Relaxed surfaces of HfZr4C5 (I4/mmm)

Miller indices refer to the conventional cell with roughly a = 3.3 Å, c = 23.3 Å. A slab's termination, or an adsorbate's site, needn't be the most stable one. Unless it was free, the lattice is the bulk crystal's, which may come from another functional.

A (001) slab (5 C, 1 Hf and 4 Zr atoms), relaxed in PBEsol with the first 2 atoms held:
10
Lattice="3.2928 0 0 0 3.2928 0 0 0 24.3089" pbc="T T F"
Zr 0 0 12.175
C 1.646 1.646 12.182
C 1.646 1.646 7.513
Zr 0 0 7.583
C 0 0 9.819
Zr 1.646 1.646 9.856
C 0 0 14.509
Hf 1.646 1.646 14.476
Zr 0 0 16.731
C 1.646 1.646 16.788

A (001) slab (5 C, 1 Hf and 4 Zr atoms), relaxed in PBEsol:
10
Lattice="3.2928 0 0 0 3.2928 0 0 0 24.3077" pbc="T T F"
C 0 0 7.511
Zr 1.646 1.646 7.585
C 1.646 1.646 9.826
Zr 0 0 9.853
C 0 0 12.154
Hf 1.646 1.646 12.154
Zr 0 0 14.455
C 1.646 1.646 14.482
Zr 1.646 1.646 16.723
C 0 0 16.797

A (110) slab (25 C, 5 Hf and 20 Zr atoms), relaxed in PBEsol:
50
Lattice="4.6567 0 0 -2.3283 11.6441 0 0 0 24.3134" pbc="T T F"
C 2.328 0 7.53
C 0 2.304 7.502
C 2.328 4.653 7.496
C 0 6.991 7.496
C 2.328 9.34 7.502
Hf 0 0 7.624
Zr 2.328 2.311 7.574
Zr 0 4.651 7.569
Zr 2.328 6.993 7.569
Zr 0 9.333 7.574
C 0 0 9.828
Zr 0 2.324 9.848
C 2.328 2.313 9.81
C 0 4.654 9.802
Zr 2.328 4.653 9.837
Zr 0 6.992 9.837
C 2.328 6.99 9.802
C 0 9.331 9.81
Zr 2.328 9.32 9.848
Hf 2.328 0 9.859
Hf 0 0 12.157
C 2.328 0 12.157
C 0 2.314 12.157
Zr 2.328 2.323 12.157
Zr 0 4.657 12.157
C 2.328 4.657 12.157
C 0 6.987 12.157
Zr 2.328 6.987 12.157
Zr 0 9.321 12.157
C 2.328 9.33 12.157
C 0 0 14.485
Hf 2.328 0 14.454
Zr 0 2.324 14.466
C 2.328 2.313 14.503
C 0 4.654 14.511
Zr 2.328 4.653 14.476
Zr 0 6.992 14.476
C 2.328 6.99 14.511
C 0 9.331 14.503
Zr 2.328 9.32 14.466
Hf 0 0 16.69
Zr 2.328 2.311 16.739
Zr 0 4.651 16.745
Zr 2.328 6.993 16.745
Zr 0 9.333 16.739
C 2.328 0 16.783
C 0 2.304 16.811
C 2.328 4.653 16.818
C 0 6.991 16.818
C 2.328 9.34 16.811

A (112) slab (25 C, 5 Hf and 20 Zr atoms), relaxed in PBEsol:
50
Lattice="4.6567 0 0 0 11.8746 0 0 0 25.9576" pbc="T T F"
C 0 7.107 7.528
Zr 2.328 7.09 7.528
C 2.328 9.195 7.974
Zr 0 9.228 8.057
C 0 11.446 8.467
Hf 2.328 11.426 8.558
C 2.328 1.799 8.896
Zr 0 1.794 8.974
C 0 4.015 9.351
Zr 2.328 4.026 9.402
C 2.328 6.375 9.616
Zr 0 6.373 9.674
C 0 8.707 10.226
Zr 2.328 8.697 10.272
C 2.328 10.964 10.711
Hf 0 10.966 10.755
C 0 1.351 11.159
Zr 2.328 1.357 11.2
Zr 0 3.652 11.632
C 2.328 3.663 11.598
C 0 5.941 12.04
Zr 2.328 5.936 12.041
Zr 0 8.21 12.491
C 2.328 8.227 12.498
C 0 10.505 12.979
Hf 2.328 10.505 12.979
Zr 0 0.925 13.466
C 2.328 0.908 13.459
C 0 3.195 13.917
Zr 2.328 3.199 13.916
Zr 0 5.484 14.325
C 2.328 5.472 14.36
C 0 7.784 14.799
Zr 2.328 7.778 14.757
Hf 0 10.044 15.203
C 2.328 10.046 15.247
C 0 0.428 15.731
Zr 2.328 0.438 15.686
Zr 0 2.762 16.283
C 2.328 2.761 16.342
C 0 5.12 16.607
Zr 2.328 5.11 16.556
Zr 0 7.341 16.984
C 2.328 7.337 17.062
Hf 2.328 9.584 17.4
C 0 9.564 17.49
Zr 0 11.782 17.901
C 2.328 11.815 17.984
C 0 2.028 18.43
Zr 2.328 2.045 18.43
